Relaxed structures from a DFT study of the reaction O-Zr(C5H5)(NMe2)2* → O-Zr(C5H5)(NMeCH2)* + HNMe2 (hydrogen transfer between ligands; following O-H* + ZrCp(NMe2)3 → O-Zr(C5H5)(NMe2)2* + HNMe2; the grafted Zr is bonded to one O of the surface) on α-cristobalite SiO2(101) with 4.9 single silanols per nm²

They can include metastable forms and reference structures, such as a clean host or a free molecule. Learned potentials proposed many of the starting structures, and made any amorphous part.

A slab (C7H25NO64Si32Zr), relaxed in r2SCAN+rVV10 with the first 40 atoms held:
130
Lattice="12.8567 0 0 -2.0524 12.6918 0 0 0 25" pbc="T T F"
H 7.08 2.814 6
H 3.353 5.987 6
H -0.375 9.16 6
H 8.755 12.333 6
H 1.73 0.184 6.474
H 10.859 3.357 6.474
H 7.132 6.53 6.474
H 3.405 9.703 6.474
O 5.86 1.102 7.332
O 2.133 4.275 7.332
O 11.262 7.448 7.332
O 7.535 10.621 7.332
Si 6.589 2.542 7.355
Si 2.862 5.715 7.355
Si -0.866 8.888 7.355
Si 8.264 12.061 7.355
Si 2.254 0.295 7.843
O 9.267 0.518 7.774
Si 11.383 3.467 7.843
O 5.539 3.691 7.774
Si 7.656 6.64 7.843
O 1.812 6.864 7.774
Si 3.929 9.813 7.843
O 10.941 10.037 7.774
O 0 2.816 7.898
O 9.129 5.989 7.898
O 5.402 9.162 7.898
O 1.675 12.335 7.898
Si 5.232 0.017 8.345
O 2.383 1.84 8.29
Si 1.505 3.19 8.345
O 11.512 5.013 8.29
Si 10.634 6.363 8.345
O 7.785 8.186 8.29
Si 6.907 9.536 8.345
O 4.058 11.358 8.29
O 7.806 2.577 8.414
O 4.078 5.75 8.414
O 0.351 8.923 8.414
O 9.481 12.096 8.414
Si 1.653 8.064 8.849
Si 9.112 1.721 8.856
O 10.405 2.683 8.863
Si 5.376 4.89 8.858
O 6.677 5.85 8.861
O 2.951 9.025 8.863
Si 10.779 11.237 8.851
O -0.774 12.189 8.864
O 5.225 0.629 9.84
O 1.497 3.878 9.792
O 10.647 7.011 9.823
O 6.917 10.202 9.817
O 1.485 7.475 10.344
O 10.564 10.644 10.338
O 8.983 1.153 10.372
O 5.195 4.314 10.354
Si 0.835 3.685 11.244
O 9.114 5.423 11.248
O 5.393 8.589 11.21
Si 6.218 9.979 11.243
Si 4.5 0.532 11.282
O 0.049 2.263 11.264
Si 9.946 6.812 11.255
O 1.619 11.833 11.363
O 3.581 1.815 11.535
O -0.202 4.901 11.531
O 8.949 8.05 11.554
O 5.221 11.21 11.588
Si 9.431 1.431 11.91
Si 5.608 4.562 11.903
Si 1.903 7.761 11.88
Si 11.021 10.908 11.87
O 9.473 3.005 12.243
O 7.085 3.971 12.204
O 5.75 6.153 12.189
O 3.371 7.184 12.236
O 2.01 9.344 12.171
O -0.387 10.261 12.15
O -1.697 12.479 12.167
O 10.89 0.877 12.292
O 2.003 3.792 12.333
O 5.704 0.503 12.398
Si 12.478 1.204 12.425
Si 8.63 4.371 12.389
O 11.082 6.824 12.409
Si 4.936 7.527 12.357
O 7.356 9.991 12.394
Si 1.146 10.692 12.415
Si -0.424 5.98 12.717
Si 8.701 9.145 12.72
Si 4.998 12.377 12.674
O 8.329 0.644 12.83
Si 3.251 2.836 12.802
O 0.822 7.012 12.826
O 9.943 10.167 12.834
O 4.557 3.841 12.877
O 5.282 8.211 13.804
O 0.035 1.809 13.867
O 8.896 5.044 13.855
O 1.426 11.208 13.917
H 1.011 1.845 14.053
O 2.87 2.066 14.109
O -0.739 5.227 14.128
H 6.215 8.144 14.063
O 8.344 8.384 14.122
O 4.705 11.587 14.142
H 9.814 4.999 14.16
H 5.147 10.725 14.19
H -0.261 4.41 14.315
H 8.733 7.512 14.264
H 6.491 2.057 14.658
H 4.121 1.413 14.762
H 2.966 8.268 14.919
N 4.858 0.973 15.408
Zr 2.724 11.454 15.359
C 5.98 1.889 15.607
C 2.943 8.94 15.762
H 5.628 2.853 15.985
H 5.098 9.386 16.083
H 0.776 9.113 16.22
H 6.695 1.474 16.322
C 4.069 9.545 16.37
C 1.796 9.377 16.459
C 4.12 0.483 16.558
H 3.089 0.832 16.583
C 3.619 10.348 17.442
H 4.638 0.63 17.507
C 2.207 10.25 17.496
H 4.24 10.94 18.099
H 1.565 10.743 18.208

A slab (C7H25NO64Si32Zr), relaxed in r2SCAN+rVV10 with the first 40 atoms held:
130
Lattice="12.8567 0 0 -2.0524 12.6918 0 0 0 25" pbc="T T F"
H 7.08 2.814 6
H 3.353 5.987 6
H -0.375 9.16 6
H 8.755 12.333 6
H 1.73 0.184 6.474
H 10.859 3.357 6.474
H 7.132 6.53 6.474
H 3.405 9.703 6.474
O 5.86 1.102 7.332
O 2.133 4.275 7.332
O 11.262 7.448 7.332
O 7.535 10.621 7.332
Si 6.589 2.542 7.355
Si 2.862 5.715 7.355
Si -0.866 8.888 7.355
Si 8.264 12.061 7.355
Si 2.254 0.295 7.843
O 9.267 0.518 7.774
Si 11.383 3.467 7.843
O 5.539 3.691 7.774
Si 7.656 6.64 7.843
O 1.812 6.864 7.774
Si 3.929 9.813 7.843
O 10.941 10.037 7.774
O 0 2.816 7.898
O 9.129 5.989 7.898
O 5.402 9.162 7.898
O 1.675 12.335 7.898
Si 5.232 0.017 8.345
O 2.383 1.84 8.29
Si 1.505 3.19 8.345
O 11.512 5.013 8.29
Si 10.634 6.363 8.345
O 7.785 8.186 8.29
Si 6.907 9.536 8.345
O 4.058 11.358 8.29
O 7.806 2.577 8.414
O 4.078 5.75 8.414
O 0.351 8.923 8.414
O 9.481 12.096 8.414
Si 1.651 8.064 8.849
Si 9.11 1.721 8.857
O 10.405 2.681 8.863
Si 5.375 4.891 8.864
O 6.679 5.847 8.862
O 2.953 9.022 8.864
Si 10.78 11.237 8.853
O -0.775 12.192 8.862
O 5.224 0.648 9.835
O 1.496 3.876 9.792
O 10.641 7.005 9.826
O 6.953 10.185 9.817
O 1.462 7.482 10.344
O 10.584 10.649 10.346
O 8.965 1.155 10.372
O 5.18 4.352 10.376
Si 0.829 3.67 11.239
O 9.121 5.395 11.247
O 5.417 8.551 11.196
Si 6.233 9.949 11.226
Si 4.498 0.499 11.272
O 0.042 2.249 11.252
Si 9.941 6.793 11.257
O 1.614 11.798 11.28
O -0.209 4.883 11.531
O 5.221 11.18 11.509
O 3.573 1.764 11.589
O 8.938 8.025 11.564
Si 9.399 1.407 11.919
Si 5.586 4.568 11.935
Si 1.882 7.756 11.881
Si 11.021 10.91 11.886
O 7.068 3.984 12.211
O 3.354 7.176 12.205
O 1.997 9.334 12.191
O -0.383 10.285 12.199
O -1.717 12.481 12.195
O 10.869 0.868 12.282
O 9.43 2.977 12.278
O 2.003 3.772 12.322
O 5.72 6.151 12.287
O 5.691 0.425 12.397
Si 12.451 1.207 12.422
Si 8.616 4.362 12.399
O 11.078 6.809 12.41
Si 4.908 7.535 12.362
O 7.349 9.972 12.396
Si 1.164 10.708 12.399
Si 4.995 12.298 12.645
Si -0.432 5.96 12.718
Si 8.695 9.127 12.727
O 8.31 0.583 12.821
Si 3.234 2.814 12.826
O 0.812 6.994 12.827
O 9.937 10.151 12.831
O 4.544 3.811 12.895
O 5.191 8.306 13.792
O -0.013 1.844 13.858
O 8.889 5.059 13.853
O 1.529 11.3 13.852
H 0.964 1.889 14.046
H 4.969 10.47 13.983
O 4.695 11.405 14.041
O 2.778 2.088 14.139
O -0.743 5.197 14.124
H 6.107 8.233 14.103
O 8.343 8.372 14.132
H 9.805 5.01 14.16
H -0.316 4.344 14.271
H 8.691 7.48 14.252
H 5.733 1.784 14.787
H 3.55 1.392 15.177
Zr 2.807 11.699 15.307
C 5.569 1.102 15.622
H 3.473 8.632 15.597
N 4.163 0.958 15.974
C 3.28 9.44 16.289
H 6.199 1.343 16.476
H 1.064 9.418 16.493
H 5.323 10.242 16.688
C 2.014 9.853 16.765
C 4.258 10.289 16.867
C 3.706 1.499 17.249
H 3.715 2.592 17.214
H 2.688 1.164 17.451
C 2.209 10.966 17.619
C 3.604 11.225 17.69
H 4.358 1.171 18.061
H 1.435 11.506 18.142
H 4.08 12.009 18.258

A slab (C7H25NO64Si32Zr), relaxed in r2SCAN+rVV10 with the first 40 atoms held:
130
Lattice="12.8567 0 0 -2.0524 12.6918 0 0 0 25" pbc="T T F"
H 7.08 2.814 6
H 3.353 5.987 6
H -0.375 9.16 6
H 8.755 12.333 6
H 1.73 0.184 6.474
H 10.859 3.357 6.474
H 7.132 6.53 6.474
H 3.405 9.703 6.474
O 5.86 1.102 7.332
O 2.133 4.275 7.332
O 11.262 7.448 7.332
O 7.535 10.621 7.332
Si 6.589 2.542 7.355
Si 2.862 5.715 7.355
Si -0.866 8.888 7.355
Si 8.264 12.061 7.355
Si 2.254 0.295 7.843
O 9.267 0.518 7.774
Si 11.383 3.467 7.843
O 5.539 3.691 7.774
Si 7.656 6.64 7.843
O 1.812 6.864 7.774
Si 3.929 9.813 7.843
O 10.941 10.037 7.774
O 0 2.816 7.898
O 9.129 5.989 7.898
O 5.402 9.162 7.898
O 1.675 12.335 7.898
Si 5.232 0.017 8.345
O 2.383 1.84 8.29
Si 1.505 3.19 8.345
O 11.512 5.013 8.29
Si 10.634 6.363 8.345
O 7.785 8.186 8.29
Si 6.907 9.536 8.345
O 4.058 11.358 8.29
O 7.806 2.577 8.414
O 4.078 5.75 8.414
O 0.351 8.923 8.414
O 9.481 12.096 8.414
Si 9.102 1.717 8.847
Si 5.38 4.896 8.844
O 10.405 2.672 8.864
O 6.681 5.85 8.865
Si 1.648 8.065 8.867
O 2.956 9.015 8.863
Si 10.772 11.243 8.857
O -0.765 12.177 8.864
O 1.601 3.805 9.828
O 10.676 6.987 9.833
O 6.947 10.165 9.826
O 5.256 0.612 9.851
O 8.846 1.135 10.327
O 5.206 4.325 10.349
O 1.451 7.54 10.389
O 10.487 10.738 10.364
O 0.151 2.025 11.097
Si 0.883 3.452 11.23
O 9.211 5.301 11.215
O 5.478 8.478 11.21
Si 4.644 0.288 11.305
Si 10.032 6.698 11.278
Si 6.279 9.888 11.257
O 1.84 11.55 11.27
O -0.139 4.663 11.528
O 9.032 7.91 11.647
O 5.26 11.089 11.604
O 3.584 1.463 11.687
Si 9.415 1.309 11.833
O 10.877 0.668 11.937
Si 5.697 4.538 11.873
O -0.39 10.229 11.949
Si 11.004 10.909 11.89
Si 1.875 7.663 11.953
O 9.529 2.873 12.226
O 7.156 3.927 12.151
O 3.386 7.126 12.165
O 5.756 6.091 12.299
O 5.794 0.344 12.442
Si 12.375 1.169 12.365
O 2.041 3.458 12.387
Si 8.723 4.256 12.359
O 11.185 6.628 12.409
Si 4.936 7.482 12.373
O 7.427 9.872 12.393
Si 1.11 10.61 12.386
O -1.705 12.432 12.408
O 1.891 9.196 12.482
Si 3.408 2.692 12.698
Si -0.369 5.712 12.739
O 8.384 0.545 12.822
O 4.644 3.716 12.802
O 0.892 6.734 12.846
Si 8.764 9.044 12.768
Si 5.097 12.2 12.772
O 10.004 10.072 12.862
O 12.494 2.036 13.672
O 8.976 4.923 13.828
O 5.18 8.202 13.823
O 1.111 11.441 13.771
H -0.546 3.871 13.984
H 9.888 4.845 14.147
O -0.671 4.851 14.082
H 6.098 8.195 14.132
O 3.375 2.017 14.243
O 8.414 8.325 14.192
H 4.97 10.503 14.196
O 4.945 11.468 14.213
H 8.762 7.435 14.319
H 0.462 1.334 14.77
H 3.913 2.541 14.848
H 10.948 11.78 15.233
Zr 0.831 12.672 15.279
N 0.966 1.006 15.661
H 5.874 0.724 15.787
C -1.253 12.281 15.946
H 3.193 10.843 16.006
C 5.07 0.329 16.391
H 0.981 2.966 16.403
C 2.699 11.649 16.524
C 0.585 1.988 16.678
H 12.353 2.062 16.735
H -1.521 12.066 16.976
C 4.168 1.066 17.208
H 4.157 2.139 17.347
C 1.586 11.541 17.39
H 0.972 1.708 17.657
H 1.085 10.628 17.674
C 3.292 0.151 17.82
H 2.483 0.394 18.491

A slab (C7H25NO64Si32Zr), relaxed in r2SCAN+rVV10 with the first 40 atoms held:
130
Lattice="12.8567 0 0 -2.0524 12.6918 0 0 0 25" pbc="T T F"
H 7.08 2.814 6
H 3.353 5.987 6
H -0.375 9.16 6
H 8.755 12.333 6
H 1.73 0.184 6.474
H 10.859 3.357 6.474
H 7.132 6.53 6.474
H 3.405 9.703 6.474
O 5.86 1.102 7.332
O 2.133 4.275 7.332
O 11.262 7.448 7.332
O 7.535 10.621 7.332
Si 6.589 2.542 7.355
Si 2.862 5.715 7.355
Si -0.866 8.888 7.355
Si 8.264 12.061 7.355
Si 2.254 0.294 7.843
O 9.266 0.518 7.774
Si 11.383 3.467 7.843
O 5.539 3.691 7.774
Si 7.656 6.64 7.843
O 1.812 6.864 7.774
Si 3.929 9.813 7.843
O 10.942 10.037 7.774
O 0 2.816 7.898
O 9.129 5.989 7.898
O 5.402 9.162 7.898
O 1.675 12.335 7.898
Si 5.232 0.017 8.345
O 2.383 1.84 8.29
Si 1.505 3.19 8.345
O 11.512 5.013 8.29
Si 10.634 6.363 8.345
O 7.785 8.186 8.29
Si 6.907 9.536 8.345
O 4.058 11.358 8.29
O 7.806 2.577 8.414
O 4.078 5.75 8.414
O 0.351 8.923 8.414
O 9.48 12.096 8.414
Si 1.651 8.064 8.849
Si 9.11 1.72 8.858
O 10.405 2.681 8.863
Si 5.374 4.891 8.864
O 6.679 5.847 8.862
O 2.953 9.022 8.864
Si 10.78 11.237 8.854
O -0.776 12.192 8.862
O 5.224 0.648 9.835
O 1.496 3.877 9.791
O 10.64 7.005 9.826
O 6.951 10.186 9.817
O 1.463 7.482 10.344
O 10.586 10.649 10.347
O 8.964 1.156 10.373
O 5.18 4.351 10.375
Si 0.827 3.674 11.238
O 9.116 5.399 11.249
O 5.412 8.556 11.198
Si 6.231 9.953 11.227
Si 4.497 0.503 11.272
O 0.039 2.254 11.251
Si 9.939 6.796 11.257
O 1.612 11.803 11.284
O -0.211 4.888 11.528
O 5.222 11.185 11.511
O 3.572 1.77 11.585
O 8.937 8.03 11.561
Si 9.397 1.411 11.919
Si 5.584 4.569 11.934
Si 1.88 7.759 11.882
Si 11.021 10.914 11.888
O 7.065 3.985 12.213
O 3.352 7.179 12.209
O 1.995 9.337 12.188
O -0.383 10.291 12.205
O -1.719 12.485 12.194
O 10.867 0.871 12.282
O 9.43 2.981 12.275
O 2 3.777 12.321
O 5.718 6.153 12.282
O 5.69 0.431 12.397
Si 12.449 1.211 12.422
Si 8.613 4.365 12.4
O 11.074 6.811 12.411
Si 4.907 7.537 12.363
O 7.348 9.974 12.397
Si 1.165 10.712 12.402
Si 4.993 12.304 12.646
Si -0.434 5.962 12.717
Si 8.695 9.129 12.726
O 8.309 0.589 12.823
Si 3.232 2.818 12.823
O 0.809 6.998 12.827
O 9.936 10.155 12.831
O 4.541 3.815 12.895
O 5.194 8.303 13.795
O -0.015 1.848 13.858
O 8.884 5.057 13.856
O 1.535 11.3 13.856
H 0.961 1.893 14.045
H 4.973 10.48 13.989
O 4.694 11.413 14.043
O 2.774 2.089 14.134
O -0.745 5.197 14.122
H 6.112 8.232 14.102
O 8.345 8.371 14.13
H 9.802 5.012 14.161
H 8.689 7.477 14.244
H -0.32 4.343 14.268
H 5.736 1.795 14.79
H 3.548 1.401 15.17
Zr 2.807 11.71 15.314
C 5.567 1.115 15.626
H 3.554 8.666 15.621
N 4.16 0.969 15.97
C 3.327 9.469 16.309
H 6.192 1.36 16.482
H 1.108 9.389 16.47
H 5.34 10.325 16.746
C 2.042 9.848 16.762
C 4.272 10.342 16.907
C 3.694 1.512 17.242
H 3.702 2.604 17.205
H 2.674 1.177 17.436
C 2.192 10.966 17.619
C 3.578 11.26 17.717
H 4.338 1.184 18.059
H 1.393 11.486 18.126
H 4.022 12.056 18.295

A slab (C7H25NO64Si32Zr), relaxed in r2SCAN+rVV10 with the first 40 atoms held:
130
Lattice="12.8567 0 0 -2.0524 12.6918 0 0 0 25" pbc="T T F"
H 7.08 2.814 6
H 3.353 5.987 6
H -0.375 9.16 6
H 8.755 12.333 6
H 1.73 0.184 6.474
H 10.859 3.357 6.474
H 7.132 6.53 6.474
H 3.405 9.703 6.474
O 5.86 1.102 7.332
O 2.133 4.275 7.332
O 11.262 7.448 7.332
O 7.535 10.621 7.332
Si 6.589 2.542 7.355
Si 2.862 5.715 7.355
Si -0.866 8.888 7.355
Si 8.264 12.061 7.355
Si 2.254 0.294 7.843
O 9.266 0.518 7.774
Si 11.383 3.467 7.843
O 5.539 3.691 7.774
Si 7.656 6.64 7.843
O 1.812 6.864 7.774
Si 3.929 9.813 7.843
O 10.942 10.037 7.774
O 0 2.816 7.898
O 9.129 5.989 7.898
O 5.402 9.162 7.898
O 1.675 12.335 7.898
Si 5.232 0.017 8.345
O 2.383 1.84 8.29
Si 1.505 3.19 8.345
O 11.512 5.013 8.29
Si 10.634 6.363 8.345
O 7.785 8.186 8.29
Si 6.907 9.536 8.345
O 4.058 11.358 8.29
O 7.806 2.577 8.414
O 4.078 5.75 8.414
O 0.351 8.923 8.414
O 9.48 12.096 8.414
Si 9.104 1.719 8.849
Si 10.778 11.241 8.849
O 10.408 2.673 8.864
Si 5.376 4.892 8.856
O 6.681 5.845 8.865
Si 1.648 8.066 8.855
O 2.955 9.015 8.865
O -0.773 12.191 8.865
O 5.289 0.643 9.829
O 1.559 3.824 9.829
O 10.636 6.983 9.836
O 6.943 10.154 9.831
O 8.903 1.135 10.34
O 5.165 4.334 10.358
O 1.423 7.518 10.358
O 10.56 10.693 10.352
O 0.07 2.123 11.153
O 1.814 11.612 11.205
Si 4.618 0.354 11.261
Si 0.873 3.531 11.252
O 9.183 5.346 11.3
Si 9.994 6.749 11.298
O 5.502 8.488 11.278
Si 6.296 9.902 11.282
O 3.575 1.546 11.58
O -0.14 4.732 11.61
O 5.277 11.113 11.604
O 9.013 7.976 11.661
Si 9.381 1.346 11.871
Si 5.636 4.499 11.9
Si 1.925 7.681 11.89
Si 11.084 10.88 11.87
O 3.401 7.057 12.046
O -0.306 10.242 12.034
O 10.856 0.721 12.094
O 7.107 3.87 12.105
O 9.503 2.909 12.247
Si 12.394 1.12 12.311
O 5.741 6.05 12.341
O 2.038 9.228 12.349
O -1.651 12.445 12.289
O 5.754 0.375 12.419
O 1.992 3.457 12.423
Si 8.642 4.273 12.393
O 11.179 6.722 12.398
Si 4.931 7.446 12.388
O 7.455 9.926 12.405
Si 1.229 10.628 12.364
O 8.343 0.564 12.828
Si 3.353 2.638 12.76
O 4.593 3.676 12.831
Si -0.361 5.857 12.758
O 0.903 6.861 12.841
Si 8.796 9.11 12.806
Si 5.048 12.216 12.765
O 10.059 10.119 12.856
O -0.283 1.883 13.756
O 1.394 11.387 13.772
O 8.756 4.878 13.893
O 5.153 8.071 13.872
H 0.637 1.997 14.03
H 4.946 9.003 14.02
O 3.149 1.85 14.157
H -0.583 4.159 14.177
O -0.638 5.122 14.183
H 9.616 5.187 14.196
O 4.845 11.43 14.163
O 8.657 8.475 14.286
H 7.836 8.013 14.479
H 5.68 1.983 14.764
H 4.191 11.863 14.773
Zr 3.402 0.128 15.136
H -1.832 12.623 15.182
H 7.129 1.26 15.467
C 6.067 1.474 15.646
H -0.573 10.353 15.822
N 5.334 0.228 15.918
C -1.042 12.523 15.911
C -0.386 11.322 16.26
H 6.005 2.166 16.495
C 1.563 0.876 16.695
H 1.278 1.918 16.658
H 4.926 12.123 16.967
C 3.845 12.263 17.09
H 3.403 11.278 17.236
C 0.576 11.621 17.248
C 2.568 0.32 17.518
H 1.24 10.912 17.717
H 5.743 0.162 18.003
H 3.185 0.857 18.223
